Relaxed structures: Fddd TiGe2(010) on R-3c Ga2O3(0001)

1 cell of TiGe2(010) on 1 of Ga2O3(0001), with [10-1] along [1-210]; the film is strained by −0.6% and −1.2% in the plane and +0.7% along its normal. The learned potential PET-MAD placed the film on the substrate, for up to three pairs of terminations. DFT then relaxed up to 6 Å on each side of the interface, with the rest of the substrate held and the rest of the film rigid, and the same atoms of each slab alone.

The strained slab of Fddd TiGe2(010) alone (12 Ge and 6 Ti atoms), relaxed in r2SCAN+rVV10:
18
Lattice="4.9855 0 0 -2.4927 4.3175 0 0 0 25.6" pbc="T T F"
Ge 1.551 0.865 6.814
Ti 2.889 2.983 7.568
Ge 0.397 3.056 8.023
Ge 4.178 0.862 8.693
Ti 1.674 0.849 9.629
Ge 2.911 3.011 10.311
Ge 0.422 3.013 10.975
Ti 4.165 0.853 11.629
Ge 1.673 0.855 12.434
Ge 2.919 3.012 13.17
Ti 0.427 3.012 13.894
Ge 4.163 0.854 14.621
Ge 1.67 0.852 15.282
Ti 2.918 3.012 15.959
Ge 0.427 3.009 16.884
Ge 4.167 0.849 17.523
Ti 1.675 0.852 18.018
Ge 2.927 3.005 18.756
